Relaxed point defects in NdCdAsO (P4/nmm)

Each is one defect in a periodic cell, named by the atoms that it adds and removes. Nearby atoms may have rearranged, and its site needn't be the most stable one. Unless it was free, the lattice is the bulk crystal's, which may come from another functional.

One O vacancy (As16Cd16Nd16O15, charge +1, atomic moments summing to 0.4 μB), loosely relaxed in r2SCAN:
63
Lattice="-8.3501 -8.3501 0 8.3501 -8.3501 0 0 -8.3501 9.26" pbc="T T T"
O 1.074 -13.596 0.001
O -7.275 -9.363 0
O -1.023 -7.305 0.01
O 7.294 -7.305 0
Nd -3.13 -11.482 1.118
Nd 1.045 -11.476 1.113
Nd 5.22 -11.478 1.118
Nd 1.065 -7.304 1.125
Nd 5.206 -7.305 1.124
Nd 1.046 -3.134 1.114
Nd 0.936 -15.655 1.167
Nd -3.01 -7.305 1.192
As 3.137 -13.615 2.748
As -5.214 -9.346 2.749
As -1.072 -17.718 2.848
As -5.219 -13.565 2.82
As -1.073 -13.593 2.846
As -1.028 -9.388 2.835
As 3.13 -9.393 2.819
As -1.03 -5.22 2.835
Cd -1.045 -19.822 4.646
Cd 1.056 -17.721 4.573
Cd 3.141 -15.655 4.63
Cd -7.294 -13.57 4.644
Cd 1.055 -13.59 4.569
Cd 5.217 -13.583 4.589
Cd -5.219 -11.452 4.577
Cd -1.043 -11.488 4.644
Cd 3.132 -11.51 4.574
Cd -3.135 -9.378 4.587
Cd 1.059 -9.39 4.645
Cd 3.127 -7.304 4.629
Cd -3.157 -17.731 4.66
Cd -1.076 -15.656 4.72
Cd -3.154 -13.578 4.661
Cd -1.012 -7.306 4.695
As 1.061 -19.81 6.415
As 1.054 -15.654 6.425
As 5.226 -15.656 6.433
As -3.146 -11.46 6.421
As 1.063 -11.502 6.414
As 5.199 -11.501 6.421
As -3.195 -15.655 6.514
As 1.099 -7.306 6.498
Nd -1.043 -21.915 8.138
Nd -5.209 -17.853 8.079
Nd -1.036 -17.742 8.142
Nd 3.138 -17.726 8.128
Nd -1.036 -13.568 8.143
Nd 3.138 -13.584 8.129
Nd -5.208 -13.456 8.078
Nd -1.042 -9.395 8.138
O -3.126 -21.916 9.254
O -1.041 -19.829 9.257
O 3.135 -19.811 9.253
O -3.161 -17.711 9.254
O 1.045 -17.742 9.256
O 5.225 -17.744 9.255
O 3.137 -15.655 9.258
O -3.161 -13.598 9.252
O 1.045 -13.567 9.256
O -1.041 -11.481 9.258
O 3.135 -11.499 9.253

One As vacancy (As15Cd16Nd16O16, charge -3), loosely relaxed in r2SCAN:
63
Lattice="-8.3501 -8.3501 0 8.3501 -8.3501 0 0 -8.3501 9.26" pbc="T T T"
O -1.004 -15.654 0.043
O 1.054 -13.59 0.018
O -7.296 -9.372 0.026
O -5.225 -7.305 0.02
Nd 1.037 -7.309 1.031
Nd -3.121 -11.478 1.102
Nd 1.042 -11.481 1.091
Nd 5.235 -11.49 1.105
Nd -3.117 -7.31 1.08
Nd 5.235 -7.311 1.108
Nd 1.042 -3.137 1.089
Nd 1.063 -15.654 1.241
As -1.047 -17.823 2.744
As -5.212 -13.601 2.761
As -1.022 -13.507 2.778
As 3.084 -13.547 2.816
As -5.229 -9.445 2.764
As -1.065 -9.355 2.762
As 3.145 -9.367 2.76
As -1.061 -5.265 2.764
Cd -2.987 -17.629 4.549
Cd -2.993 -13.681 4.548
Cd 1.049 -9.365 4.532
Cd 1.046 -5.237 4.549
Cd 5.039 -13.754 4.583
Cd -5.198 -11.509 4.581
Cd 7.285 -11.536 4.578
Cd -1.072 -11.416 4.583
Cd 3.154 -11.445 4.583
Cd -3.329 -9.202 4.587
Cd -1.024 -7.308 4.598
Cd 3.142 -7.307 4.58
Cd 1.049 -17.734 4.664
Cd 1.043 -13.552 4.771
Cd -0.601 -15.653 5.415
Cd 2.487 -15.659 5.746
As 5.22 -11.488 6.349
As 1.046 -19.958 6.407
As -3.234 -15.66 6.422
As -3.135 -11.479 6.352
As 1.044 -11.308 6.421
As 1.084 -7.301 6.389
As 5.396 -15.661 6.462
Nd -1.012 -21.95 8.135
Nd -1.06 -17.791 8.055
Nd 3.181 -17.779 8.109
Nd -5.233 -17.727 8.13
Nd -5.235 -13.588 8.127
Nd -1.062 -13.528 8.054
Nd 3.181 -13.541 8.106
Nd -1.012 -9.36 8.139
O 1.048 -17.725 9.143
O -1.021 -15.658 9.12
O 1.047 -13.591 9.141
O -1.031 -19.821 9.203
O 3.134 -19.847 9.222
O -3.111 -17.742 9.219
O 5.238 -17.746 9.23
O 3.142 -15.658 9.197
O -3.116 -13.576 9.226
O 5.242 -13.576 9.233
O -1.033 -11.496 9.2
O 3.134 -11.474 9.214

One As vacancy (As15Cd16Nd16O16, charge +1), relaxed in r2SCAN:
63
Lattice="-8.3501 -8.3501 0 8.3501 -8.3501 0 0 -8.3501 9.26" pbc="T T T"
O -3.122 -13.561 0.013
O -5.204 -11.479 0.026
O -1.052 -11.492 0.012
O 3.146 -11.486 0.026
O -3.128 -9.412 0.025
O 5.227 -9.402 0.014
O -3.129 -5.2 0.027
O -1.055 -3.12 0.013
Nd 1.049 -15.657 1.094
Nd 1.038 -11.477 1.117
Nd -3.122 -7.306 1.107
Nd 1.041 -7.309 1.073
Nd 5.214 -7.307 1.106
Nd 1.036 -3.137 1.112
Nd -3.12 -11.487 1.161
Nd 5.228 -11.476 1.163
As -1.019 -17.738 2.838
As -5.221 -13.581 2.817
As -1.018 -13.573 2.836
As 3.097 -13.599 2.823
As -5.251 -9.368 2.824
As -1.035 -9.381 2.817
As 3.13 -9.382 2.819
As -1.036 -5.231 2.816
Cd -1.033 -19.828 4.627
Cd -3.115 -17.736 4.605
Cd -5.191 -15.657 4.64
Cd -3.114 -13.577 4.605
Cd 5.204 -13.586 4.588
Cd -5.226 -11.469 4.599
Cd -1.034 -11.483 4.625
Cd 3.124 -11.493 4.598
Cd -3.147 -9.378 4.587
Cd 1.047 -9.401 4.616
Cd -1.06 -7.306 4.638
Cd 1.046 -5.209 4.615
Cd 1.046 -17.631 4.693
Cd -0.922 -15.656 4.667
Cd 3.014 -15.657 4.669
Cd 1.046 -13.683 4.69
As 1.056 -19.744 6.416
As -3.007 -15.656 6.429
As 5.114 -15.66 6.417
As 1.054 -11.568 6.412
As -3.142 -11.474 6.405
As 5.208 -11.489 6.405
As 1.052 -7.303 6.427
Nd -1.051 -21.914 8.144
Nd -1.087 -17.788 8.144
Nd -1.089 -13.524 8.145
Nd -1.05 -9.399 8.145
Nd -5.202 -17.755 8.152
Nd 3.179 -17.793 8.151
Nd -5.201 -13.56 8.153
Nd 3.179 -13.521 8.151
O 1.046 -21.905 9.236
O 1.043 -17.733 9.182
O -5.196 -15.657 9.233
O -1.025 -15.657 9.179
O 3.118 -15.657 9.186
O 7.303 -15.656 9.246
O 1.042 -13.584 9.18
O 1.046 -9.408 9.236

One As vacancy (As15Cd16Nd16O16, charge -1, atomic moments summing to 1 μB), relaxed in r2SCAN:
63
Lattice="-8.3501 -8.3501 0 8.3501 -8.3501 0 0 -8.3501 9.26" pbc="T T T"
O -1.024 -15.656 0.035
O 1.049 -13.578 0.015
O -7.301 -9.386 0.014
O -5.214 -7.307 0.004
Nd 1.036 -7.307 1.025
Nd -3.132 -11.48 1.132
Nd 1.045 -11.477 1.096
Nd 5.219 -11.483 1.133
Nd -3.124 -7.307 1.094
Nd 5.214 -7.307 1.1
Nd 1.044 -3.139 1.095
Nd 1.061 -15.656 1.192
As -5.216 -13.601 2.772
As 3.089 -13.6 2.848
As -5.265 -9.364 2.847
As -1.045 -9.377 2.77
As 3.132 -9.365 2.771
As -1.047 -5.236 2.77
As -1.001 -17.732 2.853
As -1.007 -13.568 2.853
Cd -3.085 -17.699 4.563
Cd 5.148 -13.662 4.561
Cd -3.085 -13.616 4.567
Cd -5.223 -11.486 4.566
Cd -1.042 -11.456 4.597
Cd 3.128 -11.478 4.567
Cd 7.31 -11.502 4.594
Cd 1.049 -9.38 4.563
Cd -3.204 -9.299 4.56
Cd -1.027 -7.306 4.585
Cd 3.145 -7.307 4.615
Cd 1.047 -5.235 4.561
Cd 1.066 -17.685 4.825
Cd 1.062 -13.627 4.818
Cd -0.815 -15.657 4.963
Cd 2.842 -15.653 5.277
As 1.043 -19.918 6.424
As -3.155 -15.658 6.43
As -3.141 -11.475 6.363
As 5.211 -11.488 6.362
As 1.045 -11.398 6.423
As 1.058 -7.309 6.402
As 5.337 -15.656 6.452
Nd -1.027 -21.938 8.144
Nd -1.077 -17.785 8.088
Nd 3.167 -17.785 8.103
Nd -5.224 -17.735 8.141
Nd -5.226 -13.579 8.14
Nd -1.077 -13.528 8.088
Nd 3.168 -13.528 8.101
Nd -1.029 -9.375 8.145
O 1.042 -17.733 9.145
O -1.03 -15.657 9.135
O 1.042 -13.584 9.141
O -1.05 -19.833 9.242
O 3.141 -19.838 9.244
O 5.228 -17.748 9.248
O 3.126 -15.656 9.158
O -3.125 -13.559 9.25
O 5.228 -13.566 9.247
O -1.051 -11.48 9.241
O 3.14 -11.476 9.243
O -3.124 -17.755 9.25

One As vacancy (As15Cd16Nd16O16, charge -2, atomic moments summing to 0.5 μB), relaxed in r2SCAN:
63
Lattice="-8.3501 -8.3501 0 8.3501 -8.3501 0 0 -8.3501 9.26" pbc="T T T"
O -1.005 -15.655 0.043
O 1.056 -13.578 0.012
O -7.293 -9.384 0.015
O -5.219 -7.305 0.013
Nd 1.038 -7.307 1.034
Nd -3.116 -11.472 1.119
Nd 1.046 -11.472 1.088
Nd 5.234 -11.492 1.12
Nd -3.12 -7.307 1.096
Nd 5.242 -7.306 1.127
Nd 1.046 -3.144 1.086
Nd 1.066 -15.655 1.211
As -1.047 -17.777 2.789
As -5.217 -13.59 2.763
As 3.103 -13.586 2.82
As -1.04 -13.532 2.79
As -5.238 -9.389 2.807
As -1.057 -9.36 2.768
As 3.136 -9.375 2.764
As -1.056 -5.253 2.769
Cd 1.049 -9.39 4.545
Cd 1.048 -5.222 4.55
Cd -3.04 -17.66 4.565
Cd 1.048 -17.718 4.638
Cd -3.038 -13.654 4.562
Cd 5.065 -13.75 4.599
Cd -5.192 -11.496 4.569
Cd 3.155 -11.47 4.57
Cd 7.265 -11.536 4.576
Cd -1.085 -11.424 4.578
Cd -3.286 -9.213 4.601
Cd -1.008 -7.306 4.592
Cd 3.135 -7.306 4.572
Cd 1.043 -13.594 4.663
Cd -0.722 -15.659 5.238
Cd 2.599 -15.659 5.669
As 1.038 -19.892 6.385
As -3.241 -15.656 6.426
As -3.141 -11.474 6.365
As 5.211 -11.489 6.364
As 1.039 -11.41 6.389
As 1.09 -7.307 6.382
As 5.428 -15.66 6.48
Nd -1.013 -21.948 8.142
Nd -1.069 -17.778 8.077
Nd 3.191 -17.769 8.128
Nd -5.226 -17.729 8.134
Nd -5.228 -13.583 8.132
Nd -1.071 -13.534 8.074
Nd 3.192 -13.545 8.126
Nd -1.013 -9.364 8.145
O 1.049 -17.724 9.144
O -1.023 -15.655 9.129
O 1.049 -13.59 9.141
O -1.036 -19.818 9.215
O 3.141 -19.843 9.236
O -3.119 -17.741 9.23
O 3.151 -15.656 9.209
O -3.121 -13.573 9.231
O -1.037 -11.495 9.215
O 3.141 -11.471 9.234
O -3.101 -21.915 9.25
O 5.248 -17.748 9.251

One As vacancy (As15Cd16Nd16O16, charge -4, atomic moments summing to 0.4 μB), loosely relaxed in r2SCAN:
63
Lattice="-8.3501 -8.3501 0 8.3501 -8.3501 0 0 -8.3501 9.26" pbc="T T T"
O -1.006 -15.656 0.047
O 1.051 -13.592 0.023
O -7.3 -9.368 0.022
O -5.23 -7.303 0.029
Nd 1.043 -7.309 1.016
Nd -3.117 -11.474 1.1
Nd 1.042 -11.475 1.087
Nd 5.238 -11.484 1.111
Nd -3.113 -7.316 1.081
Nd 5.233 -7.305 1.105
Nd 1.047 -3.136 1.082
Nd 1.058 -15.657 1.258
As -5.22 -13.605 2.743
As -1.042 -13.47 2.74
As -5.211 -9.469 2.711
As -1.059 -9.357 2.733
As -1.005 -17.81 2.762
As 3.063 -13.566 2.815
As 3.158 -9.379 2.761
As -1.067 -5.25 2.752
Cd 1.044 -9.366 4.513
Cd 1.037 -5.251 4.528
Cd -2.958 -17.621 4.581
Cd -2.958 -13.699 4.563
Cd 5.04 -13.728 4.59
Cd -5.203 -11.514 4.551
Cd 3.123 -11.475 4.587
Cd 7.308 -11.509 4.589
Cd -1.081 -11.413 4.571
Cd -3.368 -9.214 4.605
Cd -1.046 -7.32 4.558
Cd 3.135 -7.307 4.557
Cd 1.094 -17.71 4.853
Cd 0.971 -13.588 4.903
Cd -0.65 -15.701 5.529
Cd 2.643 -15.609 5.672
As -3.143 -11.476 6.341
As 5.215 -11.49 6.339
As 1.065 -20.008 6.415
As -3.317 -15.636 6.443
As 1.029 -11.281 6.423
As 1.051 -7.308 6.364
As 5.432 -15.665 6.467
Nd -1.065 -13.528 8.048
Nd -1.004 -21.952 8.144
Nd -1.058 -17.786 8.055
Nd 3.187 -17.783 8.078
Nd -5.232 -17.717 8.136
Nd -5.229 -13.592 8.138
Nd 3.181 -13.535 8.091
Nd -1.004 -9.359 8.145
O 1.061 -17.722 9.121
O -1.018 -15.656 9.11
O 1.048 -13.591 9.125
O -1.026 -19.83 9.186
O 3.139 -19.839 9.22
O -3.119 -17.739 9.193
O 5.234 -17.743 9.228
O 3.144 -15.661 9.17
O -3.123 -13.571 9.228
O 5.235 -13.578 9.223
O -1.037 -11.488 9.199
O 3.132 -11.477 9.197

One interstitial As atom (As17Cd16Nd16O16, charge +1), loosely relaxed in r2SCAN:
65
Lattice="-8.3501 -8.3501 0 8.3501 -8.3501 0 0 -8.3501 9.26" pbc="T T T"
O -1.07 -11.487 0.018
O -3.165 -9.387 0.012
Nd 5.201 -11.391 0.768
Nd 1.02 -15.693 1.035
Nd -3.171 -7.292 1.029
Nd 0.99 -3.133 1.037
Nd -3.17 -11.471 1.097
Nd 1.042 -11.485 1.052
Nd 1 -7.32 1.064
Nd 5.189 -7.327 1.051
As -1.053 -17.791 2.702
As 2.79 -13.734 2.747
As 3.074 -9.465 2.726
As -5.294 -9.431 2.743
As -1.046 -9.415 2.738
As -5.376 -13.595 2.838
As -0.974 -13.6 2.834
As -0.867 -5.336 2.766
As 5.097 -13.004 3.142
Cd -3.167 -9.442 4.384
Cd 5.199 -9.424 4.396
Cd 1.008 -17.755 4.527
Cd 1.005 -9.409 4.524
Cd -1.074 -15.714 4.571
Cd 3.088 -15.704 4.609
Cd -3.169 -13.587 4.569
Cd -5.273 -11.485 4.612
Cd -1.053 -11.489 4.588
Cd 3.092 -11.45 4.649
Cd 7.311 -11.469 4.582
Cd 3.095 -7.372 4.567
Cd -1.075 -7.347 4.592
Cd -7.323 -13.6 4.828
Cd 0.994 -13.601 4.831
Cd 5.232 -13.551 5.576
As -3.165 -15.701 6.325
As -3.15 -11.462 6.333
As 0.983 -19.794 6.424
As 5.18 -15.88 6.402
As 0.985 -15.749 6.438
As 1.042 -11.455 6.419
As 1.024 -7.4 6.423
As 5.233 -11.214 6.509
Nd -5.257 -13.596 8.034
Nd -1.062 -13.606 8.037
Nd -1.019 -9.355 8.026
Nd -5.227 -17.75 8.112
Nd -1.078 -17.747 8.13
Nd 3.04 -17.712 8.053
Nd -1.038 -21.899 8.187
Nd 3.073 -13.566 8.178
O 3.071 -19.832 9.103
O 5.188 -17.646 9.09
O -3.162 -13.589 9.115
O -1.03 -11.478 9.09
O 1.032 -21.93 9.185
O 1.007 -17.744 9.22
O -5.236 -15.657 9.179
O -1.088 -15.653 9.208
O 3.092 -15.652 9.229
O 7.279 -15.653 9.213
O 1.001 -13.583 9.188
O 3.102 -11.491 9.248
O 1.022 -9.408 9.183
O 5.185 -13.569 9.257

One interstitial As atom (As17Cd16Nd16O16, charge +3), loosely relaxed in r2SCAN:
65
Lattice="-8.3501 -8.3501 0 8.3501 -8.3501 0 0 -8.3501 9.26" pbc="T T T"
O -5.189 -7.313 0.401
Nd -2.666 -7.3 0.65
Nd -3.08 -11.466 1.043
Nd 5.271 -11.494 1.04
Nd 1.139 -7.306 1.038
Nd 0.751 -15.657 1.08
Nd 1.022 -11.49 1.077
Nd 5.188 -7.307 1.077
Nd 1.021 -3.122 1.072
As -4.78 -7.332 2.359
As -1.103 -9.385 2.691
As -1.099 -5.223 2.691
As -1.087 -17.721 2.779
As -1.09 -13.588 2.778
As -5.236 -13.456 2.841
As 3.112 -9.509 2.838
As 2.957 -13.429 2.909
As -5.398 -9.579 2.906
Cd 5.191 -13.541 4.534
Cd -1.075 -11.455 4.486
Cd 7.28 -11.501 4.487
Cd -3.17 -9.42 4.537
Cd 0.964 -9.34 4.52
Cd -1.1 -7.307 4.458
Cd 0.963 -5.272 4.522
Cd -3.132 -17.713 4.614
Cd -1.091 -15.657 4.573
Cd -3.13 -13.6 4.616
Cd 3.107 -7.306 4.633
Cd 0.951 -17.762 4.67
Cd 0.943 -13.548 4.665
Cd -5.251 -11.664 4.927
Cd 3.098 -11.309 4.911
Cd 3.093 -15.636 5.193
As 0.938 -19.879 6.41
As 5.34 -15.658 6.386
As 5.282 -11.521 6.388
As -3.065 -11.443 6.393
As 0.941 -11.435 6.405
As 1.008 -7.308 6.382
As -3.165 -15.659 6.453
As 0.903 -15.659 6.451
Nd -0.903 -17.872 7.977
Nd -0.901 -13.439 7.97
Nd -1.057 -9.403 8.049
Nd -1.058 -21.91 8.051
Nd 3.168 -17.8 8.125
Nd 3.17 -13.512 8.126
Nd -5.226 -17.743 8.156
Nd -5.229 -13.569 8.156
O -0.704 -15.656 8.947
O -3.051 -17.781 9.092
O 7.2 -15.657 9.141
O -3.053 -13.528 9.087
O 1.022 -21.963 9.229
O -1.013 -19.861 9.199
O 3.145 -19.894 9.229
O -5.203 -19.771 9.226
O 1.105 -17.8 9.208
O 5.218 -17.763 9.224
O 3.163 -15.657 9.186
O 5.218 -13.55 9.226
O 1.105 -13.514 9.205
O -1.013 -11.453 9.195
O 1.022 -9.35 9.227

One interstitial As atom (As17Cd16Nd16O16, charge -1), loosely relaxed in r2SCAN:
65
Lattice="-8.3501 -8.3501 0 8.3501 -8.3501 0 0 -8.3501 9.26" pbc="T T T"
O -1.043 -11.435 0.03
O 1.037 -9.358 0.022
O 5.167 -9.36 0.017
O -1.041 -7.282 0.034
O -1.087 -3.103 0
Nd -3.188 -11.479 1.02
Nd -3.186 -7.24 1.019
Nd 1.007 -15.587 1.053
Nd 5.17 -11.451 1.118
Nd 1.026 -11.447 1.14
Nd 1.03 -7.27 1.141
Nd 5.163 -7.269 1.118
Nd 1.017 -3.127 1.056
As -1.064 -17.715 2.753
As -1.073 -13.535 2.765
As -1.082 -9.361 2.758
As -1.076 -5.182 2.766
As -5.249 -13.689 2.887
As 3.099 -13.391 2.884
As 3.114 -9.353 2.869
As -5.25 -10.607 2.967
As -5.244 -8.138 2.978
Cd 1.059 -17.718 4.498
Cd -1.058 -15.624 4.518
Cd 7.282 -11.451 4.528
Cd -1.076 -11.441 4.528
Cd -3.2 -9.364 4.507
Cd -1.077 -7.276 4.522
Cd -3.118 -17.708 4.622
Cd -3.154 -13.537 4.583
Cd 1.015 -13.529 4.586
Cd 5.189 -13.539 4.586
Cd 0.986 -9.355 4.606
Cd 1.013 -5.185 4.581
Cd -5.241 -15.669 4.724
Cd 3.11 -11.394 4.7
Cd 3.106 -15.496 5.313
Cd -5.238 -11.583 5.321
As -3.088 -15.621 6.426
As 5.252 -11.453 6.424
As 0.968 -11.444 6.418
As 0.957 -7.268 6.422
As 0.821 -19.802 6.494
As 0.819 -15.614 6.494
As 5.392 -15.623 6.497
As -2.952 -11.454 6.505
Nd -1.067 -21.876 8.138
Nd -5.263 -17.709 8.063
Nd -5.261 -13.529 8.118
Nd -1.073 -13.542 8.141
Nd 3.085 -13.543 8.115
Nd -1.068 -17.707 8.174
Nd 3.098 -17.711 8.177
Nd -1.065 -9.359 8.159
O -5.265 -15.605 9.132
O 3.089 -11.465 9.125
O 1.032 -21.857 9.24
O 3.099 -19.791 9.238
O -7.309 -17.708 9.247
O -3.208 -17.71 9.23
O 3.097 -15.63 9.231
O 1.031 -13.558 9.242
O 5.164 -13.56 9.232
O -3.187 -13.509 9.237
O 7.256 -15.614 9.257

One interstitial As atom (As17Cd16Nd16O16, charge -3), loosely relaxed in r2SCAN:
65
Lattice="-8.3501 -8.3501 0 8.3501 -8.3501 0 0 -8.3501 9.26" pbc="T T T"
O -1.035 -11.439 0.019
O 1.019 -9.36 0.04
O 5.252 -9.361 0.034
O -1.035 -7.283 0.019
Nd 1.08 -15.583 1.037
Nd -3.19 -11.49 0.989
Nd -3.19 -7.229 0.991
Nd 1.083 -3.137 1.042
Nd 1.047 -11.473 1.126
Nd 5.216 -11.478 1.101
Nd 1.046 -7.246 1.126
Nd 5.213 -7.245 1.102
As -5.23 -13.728 2.729
As -1.057 -13.54 2.718
As 3.121 -13.354 2.728
As -1.058 -5.183 2.719
As -1.083 -17.713 2.754
As -1.022 -9.362 2.755
As 3.144 -9.359 2.815
As -5.205 -10.622 2.974
As -5.2 -8.116 2.985
Cd 0.969 -17.711 4.448
Cd -1.134 -15.543 4.515
Cd 1.199 -13.718 4.527
Cd 5.053 -13.727 4.521
Cd -7.159 -13.355 4.525
Cd -3.292 -13.344 4.516
Cd -0.944 -11.529 4.5
Cd 7.211 -11.53 4.513
Cd -3.012 -9.366 4.548
Cd -0.949 -7.194 4.5
Cd -3.123 -17.71 4.633
Cd -5.211 -15.627 4.636
Cd 3.137 -11.442 4.621
Cd 1.044 -9.357 4.602
Cd 3.135 -16.216 5.583
Cd -5.217 -10.859 5.586
As -3.115 -15.591 6.381
As 1.042 -11.467 6.365
As 5.228 -11.483 6.376
As 1.037 -7.254 6.368
As 0.756 -19.893 6.478
As 0.764 -15.528 6.48
As 5.516 -15.529 6.481
As -2.835 -11.543 6.479
Nd -5.23 -17.709 8.016
Nd 3.118 -13.57 8.041
Nd -5.232 -13.502 8.041
Nd -1.035 -21.879 8.122
Nd -1.036 -13.543 8.124
Nd -1.022 -9.359 8.143
Nd -1.041 -17.712 8.164
Nd 3.128 -17.709 8.309
O -5.234 -15.591 9.068
O 3.116 -11.479 9.068
O -1.034 -23.969 9.25
O 1.065 -21.864 9.202
O 3.129 -19.825 9.224
O -7.261 -17.712 9.227
O -3.196 -17.71 9.201
O 3.128 -15.595 9.225
O 1.064 -13.554 9.204
O 5.183 -13.562 9.189
O -3.167 -13.508 9.187
O -1.029 -11.451 9.249

One interstitial As atom (As17Cd16Nd16O16, charge -2, atomic moments summing to 0.4 μB), loosely relaxed in r2SCAN:
65
Lattice="-8.3501 -8.3501 0 8.3501 -8.3501 0 0 -8.3501 9.26" pbc="T T T"
O -1.073 -15.615 0.007
O -1.058 -11.437 0.041
O 1.019 -9.36 0.03
O 5.192 -9.36 0.027
O -1.058 -7.282 0.039
O -1.074 -3.104 0.007
Nd -3.205 -11.486 1.029
Nd -3.205 -7.233 1.029
Nd 1.03 -15.584 1.066
Nd 1.032 -11.458 1.135
Nd 5.167 -11.461 1.111
Nd 1.032 -7.262 1.133
Nd 5.167 -7.259 1.111
Nd 1.03 -3.137 1.064
As -1.082 -5.185 2.75
As -1.081 -17.71 2.767
As -5.254 -13.719 2.787
As -1.084 -13.539 2.75
As 3.097 -13.358 2.787
As -1.066 -9.36 2.765
As 3.113 -9.358 2.849
As -5.239 -10.613 3.003
As -5.24 -8.122 3.012
Cd 0.995 -17.708 4.515
Cd -1.131 -15.576 4.517
Cd -1.013 -11.49 4.507
Cd 7.223 -11.493 4.512
Cd -3.123 -9.36 4.544
Cd -1.014 -7.232 4.507
Cd -3.139 -17.71 4.637
Cd 1.107 -13.64 4.556
Cd 5.091 -13.643 4.559
Cd -7.241 -13.431 4.556
Cd -3.262 -13.423 4.556
Cd 1.002 -9.36 4.618
Cd -5.243 -15.644 4.673
Cd 3.107 -11.426 4.667
Cd 3.109 -15.866 5.507
Cd -5.241 -11.197 5.514
As -3.127 -15.597 6.408
As 0.993 -11.467 6.395
As 5.224 -11.472 6.404
As 0.99 -7.257 6.398
As 0.747 -19.85 6.498
As 0.749 -15.574 6.498
As 5.47 -15.577 6.503
As -2.88 -11.493 6.503
Nd -1.066 -21.878 8.149
Nd -5.262 -17.709 8.061
Nd -5.265 -13.524 8.095
Nd -1.066 -13.541 8.147
Nd 3.087 -13.545 8.094
Nd -1.069 -17.71 8.187
Nd 3.099 -17.709 8.219
Nd -1.054 -9.36 8.171
O -5.263 -15.602 9.121
O 3.087 -11.467 9.12
O 1.032 -21.864 9.231
O 3.099 -19.803 9.218
O -3.218 -17.71 9.232
O 3.1 -15.615 9.216
O 1.033 -13.556 9.228
O 5.16 -13.558 9.218
O -3.191 -13.512 9.217
O -7.297 -17.71 9.256

One interstitial Nd atom (As16Cd16Nd17O16, charge +3), loosely relaxed in r2SCAN:
65
Lattice="-8.3501 -8.3501 0 8.3501 -8.3501 0 0 -8.3501 9.26" pbc="T T T"
O -3.15 -13.501 0.062
O -5.189 -11.468 0.062
O 3.159 -11.495 0.064
O -1.078 -11.425 0.075
O 5.2 -9.462 0.062
O -3.127 -9.38 0.072
O 1.049 -9.401 0.068
O -1.03 -7.305 0.079
O 3.155 -7.306 0.056
O -3.127 -5.232 0.072
O 1.049 -5.212 0.067
O -1.079 -3.186 0.074
O -5.303 -7.302 0.178
Nd 1.031 -11.508 1.131
Nd 5.261 -7.306 1.094
Nd 1.033 -3.104 1.126
Nd -3.132 -11.452 1.247
Nd 5.217 -11.511 1.248
Nd -3.117 -7.307 1.194
Nd 1.062 -7.307 1.17
Nd 1.425 -15.654 2.206
As -5.102 -13.466 2.78
As 3.243 -9.492 2.778
As -1.081 -9.425 2.826
As -1.083 -5.182 2.822
As -0.89 -17.661 2.859
As -0.891 -13.655 2.862
As 3.209 -13.543 2.993
As -5.14 -9.419 2.993
Cd 3.368 -7.304 4.323
Cd 1.094 -9.498 4.431
Cd 1.093 -5.104 4.417
Cd -0.983 -19.793 4.616
Cd -3.034 -17.726 4.599
Cd -3.029 -13.586 4.608
Cd -0.981 -11.516 4.614
Cd -1.044 -7.304 4.573
Cd 5.307 -13.546 4.74
Cd -3.044 -9.413 4.74
Cd 1.111 -17.775 4.836
Cd -0.978 -15.659 4.819
Cd 1.108 -13.539 4.838
Cd -5.16 -11.53 4.762
Cd 3.187 -11.432 4.758
Cd 3.258 -15.655 4.927
As 1.278 -7.296 5.918
As -3.144 -15.658 6.45
As 1.058 -19.876 6.478
As 5.337 -15.655 6.522
As -3.068 -11.551 6.468
As 1.061 -11.435 6.478
As 5.283 -11.406 6.465
As 1.104 -15.66 6.584
Nd -1.265 -21.664 8.081
Nd -5.053 -17.903 8.13
Nd -5.053 -13.412 8.13
Nd -1.264 -9.647 8.08
Nd -1.031 -17.705 8.21
Nd 3.113 -17.748 8.224
Nd -1.031 -13.607 8.207
Nd 3.114 -13.566 8.224
Nd -7.44 -15.658 8.538
O 7.104 -15.657 8.969
O 1.023 -21.817 9.099
O 1.025 -9.498 9.094

One interstitial Nd atom (As16Cd16Nd17O16, charge +2, atomic moments summing to 0.6 μB), loosely relaxed in r2SCAN:
65
Lattice="-8.3501 -8.3501 0 8.3501 -8.3501 0 0 -8.3501 9.26" pbc="T T T"
O -3.162 -13.495 0.043
O -5.189 -11.47 0.022
O 3.161 -11.492 0.022
O 5.187 -9.466 0.044
O 3.146 -7.305 0.043
O -1.082 -11.422 0.071
O -3.122 -9.374 0.07
O 1.051 -9.4 0.068
O -1.037 -7.305 0.094
O -3.124 -5.238 0.07
O 1.05 -5.211 0.069
O -1.083 -3.189 0.07
O -5.26 -7.307 0.192
Nd 1.044 -11.51 1.115
Nd 5.235 -7.305 1.082
Nd 1.043 -3.101 1.114
Nd -3.148 -11.453 1.226
Nd 5.201 -11.509 1.225
Nd -3.111 -7.306 1.211
Nd 1.064 -7.306 1.169
Nd 1.533 -15.653 2.374
As -0.87 -17.644 2.841
As -0.868 -13.666 2.843
As -5.125 -13.496 2.78
As 3.221 -9.468 2.782
As -1.044 -9.405 2.845
As -1.052 -5.208 2.845
As 3.244 -13.413 2.938
As -5.107 -9.544 2.937
Cd 3.31 -7.306 4.372
Cd 1.1 -9.463 4.495
Cd 1.099 -5.146 4.482
Cd -0.966 -19.784 4.58
Cd -3.026 -17.707 4.55
Cd -3.023 -13.606 4.556
Cd -0.966 -11.526 4.58
Cd -1.027 -7.305 4.646
Cd 5.293 -13.538 4.707
Cd -3.057 -9.421 4.701
Cd 1.146 -17.78 4.839
Cd -0.961 -15.657 4.817
Cd 1.143 -13.531 4.84
Cd -5.151 -11.554 4.769
Cd 3.198 -11.407 4.774
Cd 3.234 -15.653 4.933
As 1.281 -7.3 6.085
As -3.138 -15.658 6.434
As -3.04 -11.58 6.443
As 5.313 -11.38 6.444
As 1.055 -19.869 6.476
As 5.297 -15.658 6.51
As 1.054 -11.444 6.478
As 1.059 -15.655 6.623
Nd -1.27 -21.648 8.044
Nd -1.272 -9.664 8.043
Nd -5.069 -17.854 8.126
Nd -5.07 -13.458 8.127
Nd 3.105 -17.752 8.208
Nd -1.035 -17.7 8.213
Nd -1.036 -13.611 8.213
Nd 3.105 -13.559 8.208
Nd -7.519 -15.657 8.784
O 6.999 -15.656 8.893
O 1.017 -21.759 9.036
O 1.017 -9.555 9.033
